Relaxed point defects in CaSrTe2 (R-3m)

Each is one defect in a periodic cell, named by the atoms that it adds and removes. Nearby atoms may have rearranged, and its site needn't be the most stable one. Unless it was free, the lattice is the bulk crystal's, which may come from another functional.

One interstitial H atom (Ca8HSr8Te16, net moment 1 μB), relaxed in r2SCAN+rVV10 with the lattice free:
33
Lattice="4.5999 7.9673 0 4.5999 -7.9673 0 0 21.2461 -15.0338" pbc="T T T"
Ca 4.629 21.196 -14.944
Te 4.629 18.465 -13.283
Te 2.265 22.561 -13.283
Te 6.994 22.561 -13.283
Te 4.629 26.507 -13.238
H 4.629 21.196 -12.379
Sr 2.386 19.901 -11.309
Sr 6.872 19.901 -11.309
Sr 4.629 23.785 -11.309
Sr 4.629 15.884 -11.231
Te 2.342 9.252 -9.32
Te 6.917 9.252 -9.32
Te 4.629 13.214 -9.32
Te 4.629 5.261 -9.24
Ca 4.629 10.573 -7.529
Ca 2.343 14.564 -7.518
Ca 6.915 14.564 -7.518
Ca 4.629 18.524 -7.518
Te 4.629 7.917 -5.737
Te 2.329 11.9 -5.737
Te 6.929 11.9 -5.737
Te 4.629 15.884 -5.73
Sr 4.629 5.261 -3.76
Sr 2.333 9.247 -3.763
Sr 6.925 9.247 -3.763
Sr 4.629 13.224 -3.763
Te 4.629 -5.362 -1.786
Te 2.344 -1.37 -1.785
Te 6.915 -1.37 -1.785
Te 4.629 2.589 -1.785
Ca 2.354 3.948 -0.032
Ca 6.904 3.948 -0.032
Ca 4.629 7.888 -0.032
